Relaxed structures: Cu(111) on KCl(110) (rock salt structure)

The metal film is strained to fit the substrate, and the learned potential PET-MAD placed it. DFT then relaxed the substrate's upper half and the film's two nearest planes, with the rest of the film rigid.

The substrate's slab alone (8 Cl and 8 K atoms), relaxed in r2SCAN+rVV10:
16
Lattice="4.4089 0 0 0 12.4703 0 0 0 26.5663" pbc="T T F"
K 2.203 3.114 5.544
Cl 2.207 6.231 5.5
K 2.203 9.35 5.544
Cl 2.207 12.466 5.5
K 0 0 7.645
Cl 0 3.118 7.645
K 0 6.235 7.645
Cl 0 9.353 7.645
K 2.202 3.106 9.934
Cl 2.203 6.223 9.905
K 2.203 9.342 9.932
Cl 2.204 12.459 9.904
K 4.407 6.216 11.99
K 4.408 12.452 11.992
Cl 4.405 3.092 12.08
Cl 4.405 9.34 12.076

The substrate's slab alone (8 Cl and 8 K atoms), relaxed in r2SCAN+rVV10:
16
Lattice="4.4089 0 0 0 12.4703 0 0 0 26.5663" pbc="T T F"
K 2.203 3.114 5.544
Cl 2.207 6.231 5.5
K 2.203 9.35 5.544
Cl 2.207 12.466 5.5
K 0 0 7.645
Cl 0 3.118 7.645
K 0 6.235 7.645
Cl 0 9.353 7.645
Cl 2.205 0 9.85
K 2.205 3.118 9.85
Cl 2.205 6.235 9.85
K 2.205 9.353 9.85
K 0.001 0 11.95
K 0.001 6.235 11.95
Cl 4.407 3.113 11.988
Cl 4.407 9.348 11.988

The strained film alone (40 Cu atoms), relaxed in r2SCAN+rVV10:
40
Lattice="4.4089 0 0 0 12.4703 0 0 0 26.5663" pbc="T T F"
Cu 2.311 1.109 14.256
Cu 0.106 2.356 14.256
Cu 2.311 3.603 14.256
Cu 0.106 4.85 14.256
Cu 2.311 6.097 14.256
Cu 0.106 7.344 14.256
Cu 2.311 8.591 14.256
Cu 0.106 9.838 14.256
Cu 2.311 11.085 14.256
Cu 0.106 12.332 14.256
Cu 3.774 1.109 16.303
Cu 1.57 2.356 16.303
Cu 3.774 3.603 16.303
Cu 1.57 4.85 16.303
Cu 3.774 6.097 16.303
Cu 1.57 7.344 16.303
Cu 3.774 8.591 16.303
Cu 1.57 9.838 16.303
Cu 3.774 11.085 16.303
Cu 1.57 12.332 16.303
Cu 0.831 1.109 18.355
Cu 3.035 2.356 18.355
Cu 0.831 3.603 18.355
Cu 3.035 4.85 18.355
Cu 0.831 6.097 18.355
Cu 3.035 7.344 18.355
Cu 0.831 8.591 18.355
Cu 3.035 9.838 18.355
Cu 0.831 11.085 18.355
Cu 3.035 12.332 18.355
Cu 2.3 1.109 20.411
Cu 0.096 2.356 20.411
Cu 2.3 3.603 20.411
Cu 0.096 4.85 20.411
Cu 2.3 6.097 20.411
Cu 0.096 7.344 20.411
Cu 2.3 8.591 20.411
Cu 0.096 9.838 20.411
Cu 2.3 11.085 20.411
Cu 0.096 12.332 20.411
